Relaxed structures: amorphous Ge18In16Te66

A learned potential made each cell by melting and quenching, and DFT then relaxed it at 0 K.

A cell of the glass, with its volume free (Ge18In16Te66), relaxed in r2SCAN+rVV10:
100
Lattice="15.0364 0 0 0 15.0364 0 0 0 15.0364" pbc="T T T"
Te 3.323 10.949 0.042
Te 14.446 10.67 0.385
Te 1.068 3.31 0.451
In 11.748 1.696 0.599
Te 3.318 7.182 0.78
In 0.518 8.114 0.832
Te 0.748 14.219 0.76
In 5.742 12.212 1.045
Te 6.657 1.588 1.276
Te 9.327 12.324 1.418
Ge 2.558 1.291 1.62
Te 10.136 4.58 1.799
Te 11.169 8.37 1.774
Te 4.586 3.321 1.965
Te 13.058 3.589 2.208
Te 7.43 5.749 2.249
Ge 11.629 13.554 2.256
In 8.422 8.434 2.555
Te 5.098 14.474 2.588
Te 10.094 0.66 2.839
Te 6.262 10.296 3.08
Ge 0.898 13.895 3.38
Te 14.612 7.676 3.482
Ge 12.58 9.549 3.803
Te 3.119 12.342 3.764
Te 10.989 6.267 3.934
Te 13.949 12.211 3.953
Te 10.018 11.813 4.107
Te 1.421 1.273 4.159
In 11.879 2.224 4.378
Te 2.039 4.749 4.539
Ge 7.371 12.321 4.697
In 7.903 4.614 4.838
Te 5.166 7.268 4.926
Te 6.19 2.41 5.218
Ge 8.939 8.807 5.347
Te 1.684 9.037 5.269
Te 10.467 4.084 5.98
Te 14.783 4.722 6.053
Te 13.465 0.773 6.166
Te 11.445 8.436 6.186
Ge 3.747 5.63 6.326
In 15.02 11.183 6.32
Ge 3.484 12.522 6.388
Te 7.395 6.842 6.638
Te 7.576 10.653 6.864
Te 5.427 14.182 6.895
Te 9.078 14.997 6.871
Ge 4.923 3.584 7.116
Ge 0.192 7.5 7.207
Te 3.593 10.061 7.311
Te 1.31 13.506 7.476
Te 2.818 2.132 7.737
Ge 11.532 0.433 7.825
Te 11.219 11.638 7.772
Te 2.581 6.712 8.402
Ge 8.821 12.534 8.48
In 0.882 4.154 8.804
Te 14.499 9.907 8.774
Te 9.978 6.759 8.948
In 8.243 1.77 8.957
Te 6.474 3.943 9.145
Te 11.018 2.693 9.249
In 1.785 11.41 9.506
Te 12.288 13.553 9.481
In 4.969 14.33 9.673
Te 13.772 6.032 9.976
Ge 6.888 7.827 10.231
Te 3.282 1.385 10.475
Te 14.709 1.178 10.578
Te 8.58 9.861 10.744
Te 4.449 11.731 10.673
Te 7.402 15.031 11.015
Te 8.507 5.764 11.218
In 11.702 7.655 11.17
Ge 12.266 1.683 11.38
Te 12.22 10.486 11.624
Te 4.618 7.939 11.725
Te 2.216 4.694 11.777
Te 0.46 12.758 11.911
Ge 0.326 6.537 12.004
Te 1.522 8.881 11.993
Te 10.748 14.818 12.481
In 0.255 2.843 12.819
Ge 14.594 10.445 12.85
In 3.131 12.8 12.944
Te 12.563 3.605 13.103
Te 6.12 4.393 13.198
In 6.323 1.59 13.305
Te 10.089 6.688 13.324
Ge 8.355 10.412 13.267
Te 3.65 0.471 13.445
Te 7.066 12.666 13.674
Te 9.458 1.877 13.833
Te 13.893 6.575 14.147
Te 10.791 10.965 14.145
Ge 4.747 8.794 14.206
In 3.554 4.522 14.518
Te 7.377 8.284 14.529
Te 13.037 14.342 14.657

A cell of the glass, with its volume free (Ge18In16Te66), relaxed in r2SCAN+rVV10:
100
Lattice="15.0559 0 0 0 15.0559 0 0 0 15.0559" pbc="T T T"
Te 2.156 5.555 0.135
Ge 7.361 2.58 0.187
Ge 8.841 6.154 0.246
Te 0.636 13.19 0.35
Te 0.559 9.483 0.629
In 6.089 10.034 0.736
Te 12.649 4.675 0.808
In 2.487 0.311 0.912
Ge 13.394 14.387 0.942
Te 8.938 0.341 1.069
In 11.11 2.263 1.393
Te 4.888 13.979 1.576
Te 12.076 8.45 1.798
Ge 1.723 7.495 1.853
Te 5.277 2.223 2.02
Te 8.81 3.972 2.134
Te 7.619 8.101 2.276
Te 0.769 2.029 2.411
Te 4.073 11.018 2.516
Te 4.74 4.797 2.894
Ge 12.732 6.165 2.918
Te 9.752 12.292 2.959
In 9.89 9.54 3.184
Ge 14.285 9.493 3.191
Ge 14.073 14.923 3.354
Te 3.418 8.445 3.62
Te 1.08 12.041 3.616
Te 0.131 6.45 3.752
Te 13.327 12.048 3.842
Te 11.638 0.977 3.921
Te 7.391 12.042 4.402
Te 7.287 0.875 4.649
Te 3.252 0.988 4.781
Ge 8.586 3.27 4.876
Te 11.345 5.474 4.985
Te 6.284 4.876 5.212
In 7.416 7.566 5.315
In 12.449 2.986 5.676
Te 0.292 3.452 5.815
Te 10.025 8.712 5.896
Ge 1.798 12.651 6.034
Te 13.826 8.715 6.241
Te 5.552 9.509 6.167
Te 4.099 13.843 6.169
In 8.778 11.169 6.672
Ge 8.428 0.034 6.846
Ge 1.636 1.335 6.8
Te 3.128 6.282 6.99
Te 15.034 14.286 7.046
Te 10.582 13.487 7.057
In 1.215 8.378 7.489
Te 2.46 10.917 7.906
Te 9.038 2.35 7.979
Te 14.655 4.804 8.138
Ge 5.111 7.778 8.084
Te 7.28 6.286 8.234
Te 11.77 2.293 8.316
Te 12.985 10.519 8.276
Te 6.812 13.721 8.463
Te 5.579 2.675 8.933
Te 2.811 2.417 9.031
Ge 1.973 5.226 9.298
Te 11.332 6.378 9.328
Te 8.021 10.538 9.347
In 0.3 12.239 9.486
In 9.619 12.939 9.75
In 9.001 7.93 9.855
Te 0.865 7.816 10.223
In 13.186 8.423 10.181
Te 2.732 14.104 10.21
Te 14.766 1.439 10.398
Te 4.613 8.646 10.542
Te 13.128 14.001 10.523
In 6.631 0.556 10.626
Te 4.379 12.062 11.069
Te 4.449 6 11.229
Te 11.639 11.575 11.185
Te 8.171 3.914 11.259
Te 9.478 0.193 11.393
Te 0.421 10.9 12.013
Ge 1.11 0.069 12.097
In 11.893 5.677 12.094
Te 14.557 4.625 12.279
Ge 6.799 5.867 12.352
Te 8.279 7.962 12.582
Te 12.427 8.352 12.93
Ge 14.56 13.241 12.885
Te 5.667 0.484 13.239
Te 9.964 4.033 13.347
Ge 3.191 11.658 13.461
Te 2.336 1.879 13.567
Te 4.236 9.18 13.822
Te 7.655 11.661 13.848
Te 14.953 7.095 13.892
In 9.541 13.846 13.907
Ge 5.32 13.079 14.072
Te 12.937 1.273 14.248
Te 12.12 12.55 14.443
Te 6.262 5.483 14.832
In 0.029 3.221 14.896

A cell of the glass, with its volume free (Ge18In16Te66), relaxed in r2SCAN+rVV10:
100
Lattice="15.1091 0 0 0 15.1091 0 0 0 15.1091" pbc="T T T"
Ge 1.924 3.847 0.207
Ge 3.949 6.644 0.271
Te 7.554 6.589 0.532
Te 9.797 0.112 0.736
Ge 0.72 1.766 0.783
Ge 11.637 1.972 0.875
Ge 8.027 3.976 1.061
Te 12.383 6.24 1.085
Te 12.516 12.597 1.233
Te 4.327 3.963 1.312
Te 6.217 10.176 1.49
Te 0.258 12.959 1.562
In 11.704 9.902 1.976
Te 14.107 8.455 2.325
In 3.415 10.219 2.302
Te 3.05 14.149 2.383
Te 5.91 13.51 2.489
Te 6.64 1.047 2.577
Te 3.526 7.449 2.811
Ge 6.3 7.922 2.999
Te 9.89 8.158 3.286
Te 8.779 12.301 3.252
Te 0.617 1.652 3.35
Te 12.117 2.225 3.437
In 13.079 4.953 3.471
Te 8.59 4.648 3.702
Te 0.73 4.381 3.918
Te 0.105 12.341 4.31
Ge 9.499 2.101 4.371
Te 10.616 13.892 4.545
Te 4.815 1.647 4.588
Te 2.771 11.656 4.656
In 8.777 10.03 5
In 13.671 8.459 5.168
Te 5.911 9.817 5.154
In 6.419 3.802 5.319
Te 1.196 7.681 5.546
Te 11.789 6.368 5.653
Te 12.661 10.969 5.844
Te 4.376 5.608 6.034
Te 2.109 1.211 6.433
Te 13.485 15.066 6.551
Te 10.463 3.238 6.812
Ge 5.703 7.789 6.81
Te 13.452 4.344 7.133
Te 9.408 14.305 7.084
Te 5.191 13.438 7.188
Te 8.135 7.23 7.34
Te 10.333 10.431 7.268
Te 7.71 2.604 7.576
Ge 11.334 0.836 7.668
Ge 14.957 1.891 7.697
Ge 2.979 14.49 8.083
In 1.59 7.802 8.244
Ge 3.766 3.927 8.305
Te 1.226 12.562 8.323
Te 4.308 8.48 8.936
In 7.753 5.039 9.035
In 4.913 11.328 8.999
Te 1.445 5.124 9.211
Te 14.957 9.784 9.419
Te 12.791 7.942 9.468
In 12.389 4.122 9.82
Ge 14.314 13.612 9.853
Ge 10.328 9.186 10.12
Te 11.873 1.269 10.181
Te 7.641 14.879 10.209
Te 3.142 0.804 10.291
Te 0.35 0.994 10.285
Te 5.317 4.839 10.327
Te 7.256 10.301 10.425
Te 10.017 5.374 10.675
Te 11.367 11.639 10.811
Te 3.642 12.18 11.37
In 8.762 12.587 11.439
Ge 8.814 1.753 11.831
Te 3.03 8.167 11.938
In 1.49 5.741 12.109
In 1.181 10.36 12.164
Te 13.774 4.752 12.279
In 12.792 7.379 12.278
Ge 5.715 14.655 12.286
Te 14.967 12.96 12.539
Ge 5.634 10.814 12.578
Te 2.628 3.179 12.815
Te 10.05 7.952 12.81
Te 6.547 6.159 13.043
Te 10.45 15.048 13.155
In 12.619 11.479 13.508
In 5.281 3.762 13.683
Te 6.903 1.496 13.83
Te 14.262 9.13 13.831
Te 7.111 12.729 13.775
Ge 4.667 9.063 14.235
Te 13.687 1.15 14.521
Te 10.192 10.148 14.544
Te 2.833 10.982 14.772
Te 2.651 0.233 14.963
Te 10.549 4.151 15.009
Te 1.141 6.306 15.03

A cell of the glass, with its volume free (Ge18In16Te66), relaxed in r2SCAN+rVV10:
100
Lattice="14.9934 0 0 0 14.9934 0 0 0 14.9934" pbc="T T T"
In 0.938 1.209 0.247
Te 12.199 5.203 0.217
Te 8.754 8.101 0.227
Te 5.107 7.231 0.292
Te 2.162 9.884 0.335
Te 1.95 13.578 0.521
Te 10.654 12.162 1.016
Te 1.443 5.748 1.15
Te 13.235 1.059 1.209
Te 5.382 0.188 1.338
Ge 7.151 11.183 1.542
Te 7.819 13.84 1.55
Ge 1.026 8.2 1.942
Te 13.398 8.44 2.204
Te 10.268 1.745 2.446
Te 6.099 2.79 2.393
Ge 11.084 4.239 2.402
Te 13.726 12.458 2.457
Te 4.703 11.438 2.708
Te 1.896 2.018 2.932
Ge 14.273 2.064 3.349
Te 1.256 13.215 3.279
Te 9.434 5.987 3.369
Ge 10.483 10.918 3.372
In 2.597 4.774 3.522
Ge 4.988 8.712 3.502
Te 13.316 4.512 3.808
Te 5.318 5.556 3.927
Te 8.23 9.615 3.997
Te 2.293 8.795 4.133
Te 8.103 2.053 4.161
Ge 12.755 10.823 4.503
Te 5.403 13.096 4.918
Te 10.169 13.235 4.874
Te 13.922 8.548 5.159
Te 13.52 0.704 5.503
In 7.799 11.78 5.741
In 8.841 4.825 5.875
Te 1.195 5.12 5.946
Ge 11.877 6.891 5.971
Te 5.166 9.021 6.303
Te 0.887 11.958 6.262
Te 3.18 1.294 6.367
Te 5.997 4.358 6.356
Ge 13.173 3.335 6.569
In 3.664 11.434 6.615
In 2.808 7.345 6.734
Te 12.013 12.157 6.716
In 0.895 14.699 6.791
Te 10.518 2.887 7.178
Te 10.565 8.852 7.203
Te 7.208 0.188 7.339
Te 8.782 6.87 7.963
In 2.312 3.432 8.176
Te 13.029 5.971 8.3
Te 1.136 8.919 8.323
Te 8.092 11.115 8.436
In 4.644 14.955 8.483
Te 3.787 5.793 9.106
Ge 8.322 13.618 9.101
Te 14.637 2.837 9.172
Te 3.635 12.463 9.218
Ge 10.514 4.962 9.334
Te 10.758 14.541 9.374
Te 0.065 0.073 9.587
Te 7.498 3.676 9.68
Te 13.564 10.543 9.962
Ge 2.039 7.492 10.274
Te 4.057 1.99 10.362
In 13.172 7.739 10.603
In 5.854 11.08 10.832
In 11.73 12.404 11.043
In 8.879 1.612 11.181
Te 6.974 8.05 11.268
Ge 1.968 0.801 11.398
Te 7.078 14.129 11.363
Te 11.397 2.933 11.645
Te 10.591 7.088 11.631
Te 0.276 6.22 11.706
Te 0.739 12.024 11.652
In 6.556 5.304 11.759
Te 3.276 9.172 11.775
Te 9.542 10.896 11.872
Te 3.808 4.828 12.422
Te 2.981 13.724 12.548
Te 0.533 2.436 12.788
Ge 10.659 4.933 13.13
Te 13.192 13.706 13.069
Ge 8.49 12.9 13.534
Ge 5.403 1.099 13.696
Ge 2.794 7.411 13.831
Ge 6.626 8.694 13.796
Te 10.664 14.721 13.87
Te 8.024 2.021 13.951
Te 5.807 11.189 13.979
Te 8.146 4.825 14.191
Te 13.343 9.016 14.181
In 10.682 9.867 14.241
In 14.807 11.532 14.493
Te 4.055 3.235 14.717

A cell of the glass, with its volume free (Ge18In16Te66), relaxed in r2SCAN+rVV10:
100
Lattice="14.9711 0 0 0 14.9711 0 0 0 14.9711" pbc="T T T"
In 0.979 11.349 0.312
Te 6.446 2.521 0.459
Te 0.353 7.125 0.475
Te 4.912 6.199 0.82
Te 2.342 13.771 0.781
Te 8.172 11.857 0.877
In 0.241 0.675 1.005
Te 2.767 9.226 1.033
Te 5.013 11.031 1.262
Te 10.309 13.599 1.597
Te 13.507 10.767 1.735
In 8.609 1.15 1.773
Te 2.379 4.437 2.001
In 12.361 3.193 2.107
Ge 6.612 4.477 2.197
Ge 14.148 8.305 2.472
Te 9.234 9.279 2.512
Te 12.9 0.52 2.631
Te 9.714 3.519 3.226
Ge 7.681 7.038 3.249
Te 3.867 0.827 3.303
Te 12.022 6.985 3.281
Te 1.319 2.298 3.408
Te 6.544 14.428 3.36
Te 13.825 4.914 3.779
In 5.502 11.747 3.944
Te 5.18 7.991 4.012
In 2.886 6.205 4.14
Te 5.159 3.185 4.311
Te 0.971 8.39 4.442
In 10.044 10.819 4.739
Te 14.805 11.87 4.91
Te 12.16 12.901 4.942
Te 3.21 11.21 5.525
Ge 6.79 1.01 5.811
Te 8.909 14.217 5.773
Te 8.508 6.832 5.861
In 10.341 3.37 5.987
Te 7.377 11.03 6.056
Ge 6.647 4.853 6.18
Ge 14.498 6.612 6.185
Te 12.673 1.779 6.425
Te 1.752 4.912 6.429
Ge 6.439 8.511 6.606
Te 11.394 9.213 6.675
Te 0.725 14.787 6.73
In 14.05 10.321 7.103
Ge 3.69 2.383 7.211
In 3.107 13.295 7.332
Te 11.738 5.491 7.39
Te 8.008 2.966 7.55
In 12.588 14.086 7.689
Te 5.207 0.176 7.901
Te 5.434 6.241 8.222
Te 9.73 13.728 8.433
Ge 1.611 1.568 8.479
Ge 12.704 3.368 8.523
Te 0.077 8.149 8.597
In 10.061 10.838 8.641
Ge 2.709 5.877 8.813
Te 8.133 8.772 9.189
Te 14.096 12.18 9.193
Te 4.415 3.73 9.4
Ge 12.447 7.932 9.526
Te 0.153 3.517 9.578
Te 3.856 9.507 9.883
Te 2.793 12.218 10.026
Te 11.077 2.637 10.432
Te 9.14 5.056 10.378
Te 12.595 0.274 10.506
Te 6.752 12.487 10.458
Te 2.279 0.309 10.708
Ge 6.329 9.923 10.737
Te 12.059 10.565 10.688
Te 7.002 1.465 11.182
Te 13.24 6.441 11.724
In 14.827 0.914 12.046
Te 6.078 5.449 11.962
Te 9.865 9.249 12.236
Te 4.768 12.995 12.297
Te 9.719 13.065 12.328
Te 2.215 6.524 12.43
In 10.482 6.514 12.355
Ge 8.006 3.611 12.513
Te 0.697 10.482 12.54
Ge 3.185 9.099 12.919
Ge 8.218 0.11 13.009
Te 6.357 9.64 13.387
Ge 4.02 5.037 13.543
In 13.831 8.575 13.526
Te 3.451 2.535 13.594
Te 13.828 13.818 13.949
Te 0.457 2.941 14.036
Te 10.113 1.754 14.072
In 7.146 7.04 14.104
Ge 11.25 14.285 14.07
Te 12.608 3.917 14.414
Te 11.595 9.899 14.532
Te 6.424 13.923 14.603
Te 9.542 5.899 14.93

A cell of the glass, with its volume free (Ge18In16Te66), relaxed in r2SCAN+rVV10:
100
Lattice="15.1093 0 0 0 15.1093 0 0 0 15.1093" pbc="T T T"
In 8.73 12.037 0.104
Te 7.495 1.962 0.29
Te 3.166 10.954 0.408
Te 14.602 12.785 0.487
In 1.046 0.113 0.809
Te 6.859 9.999 0.927
Te 11.202 10.679 0.942
In 13.357 2.788 0.952
Te 3.808 0.179 1.175
Ge 10.874 14.838 1.435
Te 15.1 9.072 1.673
Te 10.872 6.287 1.811
In 1.832 6.795 1.886
Te 10.653 2.218 2.044
In 9.211 8.741 1.952
Ge 3.727 12.865 2.071
Ge 13.042 13.942 2.316
Te 4.131 3.66 2.414
Te 15.054 4.677 2.416
Te 8.713 13.799 2.516
Ge 6.279 2.163 2.933
In 13.447 7.013 2.853
Te 14.463 0.919 3.017
Te 6.921 6.713 3.036
Te 5.73 12.129 3.606
In 1.359 10.274 3.848
Te 8.028 4.131 3.945
Te 1.817 13.117 3.901
Te 4.038 9.226 4.093
Te 12.892 12.547 4.473
Te 2.632 6.835 4.599
In 10.116 12.278 4.554
Te 9.761 1.761 4.845
Te 9.896 9.416 4.765
Ge 10.846 5.881 5.027
Te 12.155 3.474 5.183
In 4.187 13.536 5.54
Te 13.179 7.262 5.649
Te 6.514 7.214 5.713
Te 5.244 0.97 5.798
Te 1.243 2.078 5.894
Te 14.94 4.797 6.097
Te 7.498 9.803 6.12
Te 0.706 10.005 6.599
Ge 3.37 9.82 6.729
Te 8.514 13.02 6.771
Te 12.431 0.57 7.321
Ge 7.689 4.539 7.277
Ge 3.45 1.884 7.442
Te 0.511 13.414 7.39
Te 10.066 5.931 7.629
Te 8.721 1.991 7.675
Ge 14.994 0.785 7.803
Te 4.533 11.933 7.849
Ge 11.146 3.235 7.936
Te 4.043 4.306 8.056
Te 12.21 11.397 8.195
Te 4.145 8.018 8.433
Ge 1.447 7.699 8.679
Te 13.866 4.3 8.839
Ge 9.847 12.173 8.853
In 2.283 12.886 9.545
Te 3.224 0.548 9.678
Te 0.608 2.372 9.77
Te 12.99 7.625 9.78
Te 0.77 10.273 9.796
Te 7.812 5.985 9.91
In 11.879 0.278 10.082
Te 9.147 9.859 10.165
Ge 11.866 9.946 10.399
Te 9.449 14.045 10.586
Te 11.489 3.086 10.728
In 4.823 3.675 10.695
Te 7 1.901 10.885
Te 1.658 6.254 11.045
Te 13.906 13.643 10.964
Te 5.526 6.266 11.576
Ge 8.826 4.045 11.762
Te 4.978 10.199 11.757
Ge 14.581 7.542 11.873
Te 10.146 6.745 12.236
Te 2.154 13.423 12.408
In 3.096 8.26 12.479
Te 0.575 9.898 12.581
Ge 9.325 10.528 12.893
Te 3.387 2.724 13.049
Te 11.971 10.379 13.121
In 5.734 1.089 13.322
Ge 4.166 12.076 13.328
Te 6.405 13.429 13.437
In 13.339 14.362 13.532
Te 14.924 1.654 13.916
Te 11.505 3.45 13.92
Te 8.311 8.221 13.943
Te 10.535 14.486 13.999
Te 14.262 6.338 14.132
Ge 11.642 5.99 14.274
Te 7.471 4.575 14.528
In 4.664 4.456 14.915
Te 3.841 7.181 15.043
